Relaxed point defects in Cd2AgInS4 (Pmn21)

Each is one defect in a periodic cell, named by the atoms that it adds and removes. Nearby atoms may have rearranged, and its site needn't be the most stable one. Unless it was free, the lattice is the bulk crystal's, which may come from another functional.

S in place of one Ag atom (Ag5Cd12In6S25, charge +3), loosely relaxed in r2SCAN+rVV10:
48
Lattice="0 7.0855 -6.7271 8.2771 0 -6.7271 -8.2771 -7.0855 -6.7271" pbc="T T T"
S 0.047 -1.095 -17.625
In 0.026 1.22 -16.753
S 0.106 -5.884 -14.38
S 2.171 -2.283 -14.267
S -4.082 1.135 -14.347
S 4.21 1.2 -14.274
S 0.051 1.368 -14.315
S 6.235 4.787 -14.26
S -2.045 -2.338 -13.914
Cd -2.084 2.412 -13.46
Cd 2.176 2.427 -13.459
Cd -1.979 -5.017 -13.362
In -4.312 -1.066 -13.349
S -0.391 -1.291 -13.223
S -0.197 -1.232 -11.162
S 2.017 -4.772 -10.982
S 4.171 -1.188 -11.021
S 4.171 5.79 -10.998
S -2.073 -4.876 -10.866
S -4.195 -1.144 -10.912
S 2.059 2.293 -10.923
S 6.245 2.325 -10.856
S -2.132 2.369 -10.931
Ag -4.226 -6.029 -10.156
In -0.06 1.382 -10.158
Cd 6.301 4.738 -10.194
Cd -2.274 -2.515 -10.087
Cd 2.255 -2.466 -10.094
Cd -6.236 -2.397 -10.058
Ag -4.209 1.218 -10.056
Ag 4.131 1.153 -10.09
Cd 2.059 4.722 -10.119
S 0 1.197 -7.72
S -2.078 -2.299 -7.609
S 2.102 -2.27 -7.604
S 4.173 1.154 -7.559
S 2.124 4.735 -7.568
Cd -6.123 -4.683 -6.797
In 4.168 -1.194 -6.76
In -4.076 -1.123 -6.76
Ag -0.012 -1.144 -6.757
Cd 2.07 2.313 -6.749
Cd -2.012 2.391 -6.691
Ag 0.067 5.939 -6.706
S 0.025 -1.144 -4.24
S 2.046 2.32 -4.21
In 0.02 1.17 -3.396
Cd -2.036 -2.298 -3.339

S in place of one Ag atom (Ag5Cd12In6S25, charge +1), loosely relaxed in r2SCAN+rVV10:
48
Lattice="0 7.0855 -6.7271 8.2771 0 -6.7271 -8.2771 -7.0855 -6.7271" pbc="T T T"
S 0.02 -1.071 -17.649
In 0.013 1.248 -16.761
S 0.038 -5.822 -14.367
S 2.225 -2.298 -14.302
S -4.109 1.16 -14.323
S 0.023 1.216 -14.337
S 6.23 4.795 -14.296
S 4.184 1.22 -14.229
S -2.117 -2.326 -14.076
Cd -2.024 2.388 -13.522
Cd 2.053 2.407 -13.51
Cd -2.074 -4.85 -13.428
In -4.229 -1.082 -13.377
S -0.154 -1.828 -13.021
S 2.045 -4.781 -10.959
S -0.139 -1.239 -10.987
S 4.141 -1.182 -11.006
S 2.045 2.324 -10.962
S -2.11 2.375 -10.983
S 4.171 5.788 -10.991
S -2.078 -4.854 -10.907
S -4.158 -1.161 -10.932
S 6.259 2.383 -10.875
In -0.056 1.3 -10.245
Ag -4.236 -6.014 -10.124
Cd 2.167 -2.442 -10.111
Cd -6.25 -2.341 -10.103
Ag 4.148 1.191 -10.097
Cd 2.052 4.723 -10.104
Cd 6.3 4.788 -10.07
Cd -2.271 -2.535 -10.031
Ag -4.145 1.211 -10.002
S -0.015 1.237 -7.77
S -2.044 -2.271 -7.555
S 2.11 -2.27 -7.601
S 4.133 1.117 -7.565
S 2.145 4.749 -7.56
Cd -6.161 -4.689 -6.76
Cd 2.053 2.324 -6.767
In 4.176 -1.213 -6.744
In -4.064 -1.112 -6.744
Ag 0.046 -1.071 -6.731
Cd -2.01 2.411 -6.705
Ag 0.059 5.966 -6.738
S 0.016 -1.107 -4.211
S 2.03 2.352 -4.227
Cd -2.055 -2.318 -3.379
In 0.012 1.215 -3.375

S in place of one Ag atom (Ag5Cd12In6S25, charge +2, atomic moments summing to 0.7 μB), loosely relaxed in r2SCAN+rVV10:
48
Lattice="0 7.0855 -6.7271 8.2771 0 -6.7271 -8.2771 -7.0855 -6.7271" pbc="T T T"
S 0.059 -1.091 -17.627
In 0.036 1.23 -16.777
S 0.105 -5.861 -14.376
S 2.165 -2.259 -14.275
S -4.086 1.133 -14.333
S 4.218 1.197 -14.251
S 0.078 1.375 -14.348
S 6.238 4.788 -14.275
S -2.069 -2.347 -13.884
Cd -2.055 2.396 -13.489
Cd 2.174 2.441 -13.47
Cd -1.983 -4.99 -13.359
In -4.289 -1.077 -13.342
S -0.476 -1.245 -13.14
S 2.036 -4.776 -10.994
S -0.198 -1.253 -11.043
S 4.165 -1.199 -11.018
S -2.113 2.354 -10.958
S 4.15 5.78 -11.014
S -2.075 -4.878 -10.86
S -4.193 -1.142 -10.904
S 2.043 2.286 -10.939
S 6.251 2.316 -10.876
Cd 6.299 4.738 -10.292
In -0.064 1.308 -10.189
Ag -4.242 -6.038 -10.132
Cd -6.228 -2.398 -10.052
Cd 2.19 -2.443 -10.143
Ag 4.129 1.151 -10.085
Cd 2.046 4.696 -10.111
Cd -2.318 -2.539 -10.035
Ag -4.187 1.231 -10.02
S 0.014 1.21 -7.737
S -2.052 -2.288 -7.568
S 2.11 -2.265 -7.632
S 4.18 1.148 -7.561
S 2.138 4.735 -7.568
Cd -6.118 -4.65 -6.803
In 4.169 -1.2 -6.775
In -4.08 -1.139 -6.757
Cd 2.079 2.318 -6.761
Ag 0.034 -1.113 -6.734
Cd -1.992 2.388 -6.712
Ag 0.068 5.943 -6.709
S 0.022 -1.139 -4.22
S 2.039 2.328 -4.226
Cd -2.044 -2.327 -3.36
In 0.026 1.178 -3.385

S in place of one Cd atom (Ag6Cd11In6S25, charge +2), loosely relaxed in r2SCAN+rVV10:
48
Lattice="0 7.0855 -6.7271 8.2771 0 -6.7271 -8.2771 -7.0855 -6.7271" pbc="T T T"
S -0.016 -1.207 -17.642
In -0.189 1.067 -16.802
S 4.148 1.193 -14.352
S -0.002 1.266 -14.38
S -2.077 -2.354 -14.295
S -4.102 1.084 -14.337
S 6.208 4.768 -14.267
S 2.044 -2.217 -14.249
S 0.204 -5.843 -14.078
In -4.112 -1.23 -13.467
Ag -0.038 -1.104 -13.487
Cd -2.104 2.407 -13.471
Cd 2.093 2.369 -13.456
Cd -2.169 -4.666 -13.337
S 1.902 -4.87 -11.239
S 4.181 -1.254 -11.044
S -4.152 -1.196 -10.999
S -0.028 -1.12 -10.95
S 4.151 5.84 -11.012
S -2.055 2.338 -10.935
S 2.036 2.296 -10.934
S -2.1 -4.712 -10.834
S 6.283 2.242 -10.849
Ag -4.178 1.177 -10.153
Ag -4.184 -5.984 -10.068
Cd 2.073 -2.153 -10.105
Ag 4.108 1.105 -10.12
In -0.021 1.212 -10.102
Cd 2.107 4.675 -10.095
Cd 6.175 4.653 -10.107
Cd -6.189 -2.335 -10.025
Cd -2.073 -2.273 -10.024
S 2.095 -2.328 -7.597
S 4.209 1.111 -7.581
S 0.013 1.227 -7.633
S 2.132 4.741 -7.563
S -2.071 -2.268 -7.512
In 4.144 -1.221 -6.753
In -4.141 -1.148 -6.789
Cd 2.114 2.326 -6.781
Cd -2.049 2.354 -6.704
Ag 0.046 5.838 -6.717
S -6.387 -4.866 -6.59
Ag 0.045 -1.119 -6.643
S 2.111 2.376 -4.214
S 0.05 -1.123 -4.102
Cd -2.044 -2.362 -3.354
In 0.121 1.218 -3.427

S in place of one Cd atom (Ag6Cd11In6S25, charge +1, atomic moments summing to 0.7 μB), loosely relaxed in r2SCAN+rVV10:
48
Lattice="0 7.0855 -6.7271 8.2771 0 -6.7271 -8.2771 -7.0855 -6.7271" pbc="T T T"
S -0.025 -1.202 -17.643
In -0.199 1.072 -16.785
S -4.049 1.12 -14.357
S 0.017 1.286 -14.369
S -2.045 -2.346 -14.296
S 2.119 -2.193 -14.291
S 4.187 1.219 -14.345
S 6.198 4.756 -14.293
S 0.033 -5.907 -14.058
In -4.061 -1.158 -13.493
Ag 0.018 -1.106 -13.497
Cd -2.094 2.415 -13.479
Cd 2.115 2.374 -13.469
Cd -2.191 -4.657 -13.359
S 1.852 -4.872 -11.163
S 4.168 -1.255 -11.05
S -4.119 -1.2 -11.024
S -0.025 -1.114 -10.958
S 4.149 5.813 -11.038
S -2.102 -4.713 -10.852
S -2.055 2.335 -10.934
S 2.033 2.311 -10.94
S 6.279 2.238 -10.842
Cd 2.055 -2.253 -10.171
Ag -4.172 -6.01 -10.094
Ag 4.096 1.101 -10.114
Ag -4.201 1.173 -10.149
In -0.02 1.211 -10.107
Cd 2.105 4.683 -10.071
Cd 6.181 4.656 -10.099
Cd -6.171 -2.3 -10.042
Cd -2.064 -2.291 -10.027
S 2.093 -2.331 -7.637
S 4.169 1.106 -7.573
S 0.028 1.239 -7.635
S -2.034 -2.247 -7.51
S 2.183 4.744 -7.545
In 4.137 -1.233 -6.776
In -4.122 -1.135 -6.806
Cd 2.108 2.341 -6.728
Cd -2.025 2.362 -6.689
Ag 0.054 5.775 -6.72
Ag 0.074 -1.107 -6.629
S -6.556 -4.913 -6.541
S 2.083 2.374 -4.17
S 0.052 -1.105 -4.087
Cd -2.05 -2.361 -3.379
In 0.104 1.229 -3.341

S in place of one In atom (Ag6Cd12In5S25, charge +1), loosely relaxed in r2SCAN+rVV10:
48
Lattice="0 7.0855 -6.7271 8.2771 0 -6.7271 -8.2771 -7.0855 -6.7271" pbc="T T T"
S 0.001 -1.218 -17.581
S 2.031 2.269 -17.468
S -0.057 1.326 -16.847
S -0.021 1.316 -14.764
S -0.006 -5.878 -14.309
S 4.186 1.105 -14.301
S 6.201 4.759 -14.265
S -2.102 -2.348 -14.226
S 2.1 -2.344 -14.188
S -4.2 1.108 -14.237
Ag -0.016 -1.023 -13.591
In -4.174 -1.25 -13.458
Cd -2.174 2.391 -13.533
Cd 2.177 2.397 -13.532
Cd -2.062 -4.756 -13.363
S -4.162 -1.241 -10.988
S 4.162 -1.249 -10.985
S 0.006 -1.108 -11.038
S -1.996 2.346 -11.004
S 2.031 2.302 -11.006
S 4.142 5.818 -10.996
S 6.232 2.283 -10.885
S -2.076 -4.773 -10.751
Ag -4.192 -5.983 -10.066
Cd -2.052 -2.273 -10.109
Cd 2.05 -2.319 -10.12
Ag -4.029 1.145 -10.121
Ag 4.104 1.135 -10.072
In 0.009 1.197 -10.124
Cd 2.057 4.693 -10.098
Cd 6.207 4.685 -10.062
Cd -6.219 -2.367 -10.007
S 0.001 1.235 -7.668
S -2.058 -2.306 -7.571
S 2.089 -2.303 -7.578
S 2.059 4.743 -7.555
S 4.158 1.14 -7.52
In -4.111 -1.214 -6.719
In 4.154 -1.206 -6.74
Ag 0.02 -1.105 -6.688
Cd 2.075 2.347 -6.714
Cd -2.048 2.365 -6.692
Cd -6.25 -4.752 -6.598
Ag 0.001 5.949 -6.584
S 0.02 -1.12 -4.171
S 2.054 2.34 -4.166
Cd -2.03 -2.353 -3.346
In 0.015 1.203 -3.336

S in place of one In atom (Ag6Cd12In5S25, charge +2, atomic moments summing to 0.7 μB), loosely relaxed in r2SCAN+rVV10:
48
Lattice="0 7.0855 -6.7271 8.2771 0 -6.7271 -8.2771 -7.0855 -6.7271" pbc="T T T"
S 0.027 -1.436 -17.711
S -0.038 1.382 -16.795
S -0.009 1.411 -14.682
S 0.021 -5.928 -14.386
S 4.142 1.12 -14.341
S 6.208 4.767 -14.252
S -2.053 -2.345 -14.229
S 2.075 -2.345 -14.198
S -4.135 1.113 -14.192
Ag -0.001 -0.93 -13.638
Cd -2.024 -4.767 -13.518
Cd 2.192 2.43 -13.47
In -4.124 -1.261 -13.439
Cd -2.153 2.459 -13.442
S -0.006 -1.034 -11.082
S -4.141 -1.296 -10.969
S 4.137 -1.274 -10.992
S 2.009 2.316 -10.96
S 4.194 5.812 -10.973
S 6.214 2.203 -10.9
S -2.139 2.307 -10.924
S 1.752 -4.737 -10.75
S -1.77 -4.787 -10.713
Ag -4.298 1.126 -10.166
Cd 1.999 -2.177 -10.059
Ag 4.06 1.097 -10.059
In -0.05 1.254 -10.108
Cd 6.216 4.593 -10.069
Cd 2.089 4.714 -10.087
Ag -4.143 -6.046 -9.988
Cd -6.185 -2.47 -10.014
Cd -1.989 -2.182 -10.047
S -0.01 1.258 -7.655
S -2.07 -2.266 -7.54
S 2.105 -2.277 -7.547
S 4.161 1.151 -7.504
S 2.096 4.766 -7.542
Cd -6.235 -4.763 -6.733
In -4.146 -1.186 -6.729
In 4.173 -1.191 -6.713
Ag 0.037 -1.077 -6.697
Cd -2.086 2.358 -6.711
Cd 2.067 2.365 -6.722
Ag 0.024 5.972 -6.631
S 0.016 -1.193 -4.188
S 2.121 2.241 -4.18
In 0.032 1.142 -3.43
Cd -2.056 -2.367 -3.335

Ag in place of one S atom (Ag7Cd12In6S23, charge +1), relaxed in r2SCAN+rVV10:
48
Lattice="0 7.0855 -6.7271 8.2771 0 -6.7271 -8.2771 -7.0855 -6.7271" pbc="T T T"
S -0.003 -1.081 -17.565
In -0.024 1.274 -16.808
S -0.003 -5.868 -14.341
S 2.16 -2.356 -14.265
S -4.112 1.134 -14.303
S 4.129 1.137 -14.277
S -0.012 1.348 -14.333
S -2.119 -2.347 -14.243
Ag 0.034 -1.121 -14.198
S 6.187 4.757 -14.228
Cd -2.089 -4.771 -13.469
In -4.153 -1.18 -13.452
Cd -2.124 2.378 -13.361
Cd 2.116 2.367 -13.369
Ag -0.004 -1.438 -11.481
S -4.138 -1.114 -10.973
S 4.126 5.85 -10.951
S -2.045 -4.676 -10.92
S 1.977 -4.652 -10.937
S 4.19 -1.261 -10.946
S -2.009 2.271 -10.854
S 2.005 2.273 -10.861
S 6.244 2.304 -10.906
In 0.003 0.936 -10.154
Ag -4.117 -5.938 -10.125
Cd -6.189 -2.351 -10.122
Ag 4.12 1.142 -10.087
Ag -4.211 1.293 -10.093
Cd 6.198 4.699 -10.104
Cd -2.208 -2.353 -9.97
Cd 2.178 -2.347 -9.951
Cd 2.054 4.678 -10.042
S -0.005 1.241 -7.684
S -2.072 -2.303 -7.484
S 2.076 -2.311 -7.471
S 4.134 1.11 -7.543
S 2.097 4.759 -7.502
Cd -6.189 -4.78 -6.754
In -4.116 -1.164 -6.686
In 4.151 -1.202 -6.696
Ag 0.006 -1.043 -6.659
Cd -2.067 2.339 -6.726
Cd 2.066 2.333 -6.732
Ag 0 5.938 -6.654
S 2.046 2.337 -4.183
S 0.028 -1.135 -4.148
In 0.011 1.199 -3.358
Cd -1.985 -2.412 -3.306

Ag in place of one S atom (Ag7Cd12In6S23, charge +3), loosely relaxed in r2SCAN+rVV10:
48
Lattice="0 7.0855 -6.7271 8.2771 0 -6.7271 -8.2771 -7.0855 -6.7271" pbc="T T T"
In -0.001 1.001 -17.777
S 0.005 -1.37 -17.518
S -4.092 1.04 -14.417
S -2.198 -2.313 -14.348
S 2.222 -2.269 -14.313
S 4.244 1.107 -14.302
S -0.033 -5.762 -14.168
S 6.214 4.762 -14.161
Cd -2.265 -4.68 -13.515
Ag -0.006 -1.784 -13.522
In -4.202 -1.221 -13.439
Cd -2.471 2.459 -13.252
Cd 2.507 2.463 -13.214
S 2.108 -4.919 -11.052
S -2.1 -4.921 -10.96
S -4.087 -1.308 -10.999
S 4.185 -1.314 -11.008
S 0.018 -1.225 -11.042
S 4.056 5.694 -11.04
S 6.214 2.186 -10.854
S 2.051 2.234 -10.828
S -2.112 2.255 -10.838
Ag -4.192 -6.136 -10.212
Cd -2.086 -2.538 -10.191
Cd 2.161 -2.547 -10.248
In -0.038 1.141 -10.25
Cd -6.108 -2.473 -10.107
Ag -4.183 0.993 -10.054
Ag 4.131 1.004 -10.052
Cd 6.105 4.605 -10.146
Cd 2.098 4.611 -9.932
Ag 0.088 -1.379 -8.482
S 2.182 -2.478 -7.653
S 0.008 1.292 -7.731
S -2.069 -2.433 -7.589
S 4.041 1.084 -7.558
S 2.032 4.729 -7.43
Cd -6.064 -4.691 -6.893
In 4.131 -1.216 -6.756
In -4.028 -1.179 -6.721
Cd 2.07 2.341 -6.615
Cd -2.023 2.374 -6.643
Ag -0.002 6.037 -6.591
Ag -0.092 -0.402 -6.004
S 2.006 2.208 -4.096
S -0.015 -1.238 -3.819
Cd -2.137 -2.456 -3.204
In -0.033 1.162 -3.194

Ag in place of one S atom (Ag7Cd12In6S23, charge -1), loosely relaxed in r2SCAN+rVV10:
48
Lattice="0 7.0855 -6.7271 8.2771 0 -6.7271 -8.2771 -7.0855 -6.7271" pbc="T T T"
S 0.014 -1.33 -18.05
In 0.044 0.957 -16.847
S 0.085 -5.703 -14.473
S 2.116 -2.292 -14.418
S -2.022 -2.234 -14.35
Ag -0.075 0.519 -14.266
S 6.115 4.786 -14.308
S -3.798 1.274 -14.244
S 3.796 1.257 -14.105
Cd -2.055 -4.68 -13.537
In -4.023 -1.046 -13.453
Cd -1.575 2.5 -13.226
Cd 1.437 2.484 -13.24
Ag 0.097 -1.906 -13.035
S 2.003 -4.766 -11.092
S -1.948 -4.75 -11.046
S 4.085 -1.265 -11.028
S -4.098 -1.182 -10.98
S 6.204 2.301 -10.951
S 4.171 5.885 -10.985
S 0.007 -1.114 -10.711
S -2.17 2.3 -10.722
S 2.051 2.358 -10.737
Cd -6.249 -2.356 -10.271
Cd 6.3 4.739 -10.199
Cd -2.097 -2.446 -10.058
Ag 4.15 1.074 -10.096
Cd 2.091 4.79 -10.061
Ag -3.986 -5.889 -10.049
Cd 2.083 -2.485 -10.049
In -0.044 1.283 -10.02
Ag -4.357 1.158 -9.903
S 4.14 1.165 -7.567
S -2.139 -2.271 -7.517
S 2.078 -2.313 -7.515
S -0.071 1.356 -7.545
S 2.232 4.864 -7.536
Ag -0.011 6.058 -7.081
Cd -5.982 -4.718 -6.857
In -4.184 -1.103 -6.773
Ag -0.012 -1.052 -6.762
Cd -2.283 2.37 -6.782
Cd 2.091 2.443 -6.754
In 4.11 -1.161 -6.726
S -0.003 -1.138 -4.198
S 2.13 2.265 -4.216
In 0.013 1.232 -3.477
Cd -2.101 -2.336 -3.386

Ag in place of one S atom (Ag7Cd12In6S23, charge -3), relaxed in r2SCAN+rVV10:
48
Lattice="0 7.0855 -6.7271 8.2771 0 -6.7271 -8.2771 -7.0855 -6.7271" pbc="T T T"
S 0.029 -1.064 -17.741
In -0.06 1.091 -16.315
S -0.154 -5.912 -14.441
S -2.094 -2.616 -14.449
S 4.05 1.174 -14.217
S 6.2 4.8 -14.215
Ag -0.426 0.848 -13.66
Cd -2.249 -4.884 -13.372
Ag 0.04 -1.965 -13.262
In -2.823 -0.471 -13.259
Cd 1.836 2.249 -13.318
S -3.963 -1.21 -11.064
S 6.268 2.293 -11.128
S 4.101 -1.218 -11.024
S -2.005 -4.838 -10.88
S 1.894 -4.827 -10.881
In 0.007 1.291 -10.941
S 4.204 5.922 -10.938
S 0.068 -1.314 -10.836
S -2.252 2.526 -10.699
S 2.236 2.518 -10.738
Cd -6.16 -2.313 -10.413
Cd 6.319 4.69 -10.243
Ag -4.205 -5.801 -10.084
Ag -4.287 1.082 -10.051
Ag 4.239 1.158 -10.067
Cd -2.055 -2.47 -10.026
Cd 2.139 -2.485 -10.005
Cd 2.145 4.856 -9.81
S -0.029 1.215 -8.114
S -6.102 -2.33 -7.764
S -4.474 -5.836 -7.592
S 4.004 1.02 -7.552
S 2.096 -2.421 -7.478
S -2.039 -2.281 -7.469
S 2.423 4.857 -7.366
Cd -1.984 2.275 -6.992
Cd 1.879 2.464 -7.041
In -4.152 -1.164 -6.778
Ag 0.114 -0.905 -6.779
Ag 0.216 5.831 -6.848
Cd -6.492 -4.681 -6.662
In 4.106 -1.265 -6.655
Cd -2.611 -4.523 -6.483
S 1.997 2.332 -4.407
S 0.092 -1.092 -4.221
In 0.012 1.262 -3.439
Cd -2.016 -2.154 -3.3

Ag in place of one S atom (Ag7Cd12In6S23, charge -2, atomic moments summing to 0.6 μB), relaxed in r2SCAN+rVV10:
48
Lattice="0 7.0855 -6.7271 8.2771 0 -6.7271 -8.2771 -7.0855 -6.7271" pbc="T T T"
S 0.036 -1.031 -17.694
In 0.08 1.147 -16.32
S -0.147 -5.916 -14.422
S -2.118 -2.606 -14.411
S 4.069 1.167 -14.26
S 6.21 4.83 -14.213
Ag -0.451 0.753 -13.662
Cd 1.801 2.239 -13.56
Cd -2.219 -4.891 -13.331
Ag 0.059 -1.993 -13.326
Cd -2.523 2.533 -13.284
In -2.874 -0.489 -13.229
S -3.984 -1.226 -11.06
S 6.239 2.323 -11.059
S 4.136 -1.166 -11.032
S 2.051 2.442 -10.96
S 4.158 5.87 -10.964
S 1.959 -4.765 -10.914
S 0.047 -1.242 -10.897
S -1.944 -4.857 -10.824
S -2.209 2.515 -10.742
In -0.068 1.246 -10.488
Cd -6.18 -2.328 -10.389
Cd 6.308 4.736 -10.208
Ag -4.172 -5.857 -10.112
Cd 2.154 -2.408 -10.066
Ag -4.245 1.087 -10.084
Ag 4.114 1.249 -10.111
Cd -2.059 -2.475 -10.049
Cd 2.094 4.77 -9.877
S -0.039 1.229 -7.92
S -6.07 -2.35 -7.754
S -4.43 -5.858 -7.612
S 4.024 1.053 -7.576
S 2.096 -2.392 -7.542
S -2.032 -2.284 -7.5
S 2.404 4.853 -7.44
Cd 1.956 2.483 -6.951
Cd -2.05 2.349 -6.899
In -4.13 -1.163 -6.782
Ag 0.234 5.844 -6.808
Cd -6.453 -4.716 -6.699
In 4.1 -1.241 -6.686
Ag 0.092 -1.003 -6.748
S 2.011 2.32 -4.353
S 0.073 -1.088 -4.214
In -0.004 1.259 -3.422
Cd -2.021 -2.154 -3.291

Ag in place of one S atom (Ag7Cd12In6S23, charge -4, atomic moments summing to 0.5 μB), loosely relaxed in r2SCAN+rVV10:
48
Lattice="0 7.0855 -6.7271 8.2771 0 -6.7271 -8.2771 -7.0855 -6.7271" pbc="T T T"
S 0.016 -1.073 -17.766
In -0.059 1.078 -16.277
S -2.083 -2.652 -14.485
S 4.021 1.257 -14.233
S 6.2 4.839 -14.226
Ag -0.419 0.856 -13.66
Cd -2.274 -4.889 -13.383
Ag 0.058 -1.895 -13.263
In -2.774 -0.477 -13.257
Cd 1.806 2.235 -13.285
S 6.278 2.276 -11.194
S -3.953 -1.246 -11.059
S 4.06 -1.224 -11.013
In 0.023 1.231 -10.983
S -2.008 -4.866 -10.894
S 1.901 -4.867 -10.864
S 4.212 5.956 -10.92
S 0.068 -1.392 -10.766
S -2.238 2.508 -10.722
S 2.239 2.546 -10.702
Cd -6.168 -2.302 -10.408
Cd 6.316 4.666 -10.262
Ag -4.248 1.054 -10.065
Ag 4.253 1.159 -10.102
Ag -4.21 -5.756 -10.005
Cd -2.064 -2.512 -9.968
Cd 2.138 -2.543 -9.951
Cd 2.154 4.886 -9.791
S 0 1.218 -8.117
S -6.083 -2.367 -7.768
S 8.105 1.17 -7.732
S 3.991 0.999 -7.579
S -4.508 -5.887 -7.538
S 2.087 -2.414 -7.431
S -2.117 -2.139 -7.435
S 2.454 4.862 -7.349
Cd -1.974 2.295 -7.079
Cd 1.894 2.477 -7.065
Ag 0.245 5.826 -6.875
In -4.221 -1.075 -6.773
Ag 0.089 -0.881 -6.767
Cd -6.507 -4.68 -6.64
Cd -2.478 -4.519 -6.609
In 4.097 -1.263 -6.633
S 1.997 2.332 -4.414
S 0.083 -1.096 -4.2
In 0.007 1.268 -3.455
Cd -2.046 -2.181 -3.328

Ag in place of one In atom (Ag7Cd12In5S24, charge -2), relaxed in r2SCAN+rVV10:
48
Lattice="0 7.0855 -6.7271 8.2771 0 -6.7271 -8.2771 -7.0855 -6.7271" pbc="T T T"
S 0.019 -1.18 -17.689
Ag 0.017 1.166 -16.794
S -0.008 -5.826 -14.366
S -2.102 -2.326 -14.3
S 2.099 -2.335 -14.31
S -4.148 1.132 -14.276
S 4.134 1.148 -14.259
S -0.015 1.211 -14.287
S 6.169 4.769 -14.304
Cd -2.039 2.327 -13.461
Cd 2.001 2.331 -13.462
Cd -2.075 -4.698 -13.365
In -4.11 -1.184 -13.446
Ag 0.004 -1.134 -13.418
S -4.133 -1.225 -10.984
S 4.136 -1.203 -11.013
S 4.152 5.833 -10.993
S -2.061 -4.763 -10.911
S 2.076 -4.74 -10.915
S 0.004 -1.134 -10.857
S -2.039 2.335 -10.89
S 6.216 2.316 -10.922
S 2.048 2.351 -10.896
Ag -4.094 -5.931 -10.087
Cd -2.074 -2.441 -10.114
Cd 2.073 -2.425 -10.11
Cd -6.265 -2.35 -10.141
Ag 4.122 1.146 -10.07
Ag -4.182 1.162 -10.089
In 0.002 1.206 -10.126
Cd 2.07 4.747 -10.078
Cd 6.301 4.759 -10.12
S 0.001 1.255 -7.641
S -2.114 -2.32 -7.544
S 2.109 -2.319 -7.542
S 4.15 1.127 -7.545
S 2.125 4.758 -7.547
In -4.16 -1.2 -6.761
In 4.137 -1.199 -6.725
Ag -0.007 -1.138 -6.728
Cd -2.083 2.367 -6.731
Cd 2.089 2.355 -6.715
Ag 0.006 5.951 -6.719
Cd -6.192 -4.713 -6.646
S 0.001 -1.116 -4.176
S 2.045 2.286 -4.188
Cd -2.083 -2.349 -3.39
In -0.014 1.229 -3.36

Ag in place of one In atom (Ag7Cd12In5S24, charge -1, atomic moments summing to 0.8 μB), relaxed in r2SCAN+rVV10:
48
Lattice="0 7.0855 -6.7271 8.2771 0 -6.7271 -8.2771 -7.0855 -6.7271" pbc="T T T"
S -0.038 -1.135 -17.705
Ag 0.004 1.176 -16.817
S 0.011 -5.832 -14.367
S -2.086 -2.337 -14.274
S 2.082 -2.323 -14.3
S -4.13 1.123 -14.295
S 4.132 1.142 -14.266
S -0.018 1.258 -14.324
S 6.174 4.771 -14.297
In -4.112 -1.195 -13.458
Cd -2.047 -4.726 -13.374
Ag 0.004 -1.078 -13.442
Cd -2.056 2.33 -13.425
Cd 2.019 2.343 -13.449
S -4.117 -1.252 -10.982
S 4.139 -1.213 -11.008
S 4.133 5.844 -10.983
S -2.058 -4.807 -10.881
S 2.075 -4.769 -10.924
S 0.02 -1.151 -10.89
S -2.04 2.319 -10.873
S 2.052 2.33 -10.893
S 6.223 2.327 -10.923
Ag -4.153 -5.914 -10.129
Cd -2.043 -2.434 -10.09
Cd 2.094 -2.434 -10.098
Cd -6.285 -2.291 -10.126
Ag -4.189 1.135 -10.09
Ag 4.141 1.14 -10.06
In 0.01 1.188 -10.107
Cd 2.053 4.728 -10.08
Cd 6.257 4.747 -10.103
S 0.003 1.246 -7.63
S -2.114 -2.333 -7.539
S 2.106 -2.32 -7.545
S 4.162 1.133 -7.528
S 2.121 4.757 -7.546
In -4.158 -1.201 -6.753
Cd -6.166 -4.72 -6.674
In 4.139 -1.204 -6.725
Ag -0.009 -1.142 -6.734
Cd -2.083 2.37 -6.737
Cd 2.092 2.355 -6.723
Ag 0.017 5.959 -6.73
S 0.002 -1.114 -4.183
S 2.03 2.355 -4.181
Cd -2.073 -2.351 -3.384
In -0.014 1.223 -3.367

Cd in place of one S atom (Ag6Cd13In6S23, charge +2), relaxed in r2SCAN+rVV10:
48
Lattice="0 7.0855 -6.7271 8.2771 0 -6.7271 -8.2771 -7.0855 -6.7271" pbc="T T T"
S -0.024 -1.106 -17.571
In -0.031 1.222 -16.775
S -0.002 -5.899 -14.378
S 2.17 -2.364 -14.28
S -4.096 1.122 -14.308
S 4.135 1.143 -14.273
S -0.008 1.313 -14.302
S 6.186 4.77 -14.258
S -2.119 -2.359 -14.23
Ag 0.036 -1.162 -14.135
Cd -2.078 -4.797 -13.523
In -4.161 -1.193 -13.471
Cd -2.122 2.37 -13.379
Cd 2.115 2.359 -13.385
Cd 0.01 -1.323 -11.357
S -2.027 -4.755 -10.968
S 1.95 -4.735 -11
S 4.177 -1.201 -10.973
S -4.152 -1.105 -10.988
S 4.154 5.851 -10.956
S -2.09 2.347 -10.859
S 2.062 2.328 -10.866
S 6.241 2.298 -10.907
Ag -4.107 -5.95 -10.121
Cd -6.217 -2.344 -10.138
Ag -4.249 1.271 -10.065
In -0.013 1.323 -10.061
Cd 6.198 4.677 -10.082
Ag 4.143 1.167 -10.04
Cd 2.076 4.756 -10.036
Cd -2.48 -2.574 -9.923
Cd 2.467 -2.601 -9.89
S -0.012 1.257 -7.631
S -2.073 -2.314 -7.504
S 2.092 -2.324 -7.483
S 4.113 1.11 -7.529
S 2.08 4.763 -7.508
Cd -6.193 -4.801 -6.827
In -4.116 -1.163 -6.714
In 4.163 -1.197 -6.689
Ag 0.014 -1.071 -6.733
Cd -2.091 2.38 -6.709
Cd 2.083 2.36 -6.699
Ag -0.01 5.933 -6.651
S 0.048 -1.128 -4.216
S 2.069 2.337 -4.165
In 0.019 1.198 -3.389
Cd -1.986 -2.299 -3.329
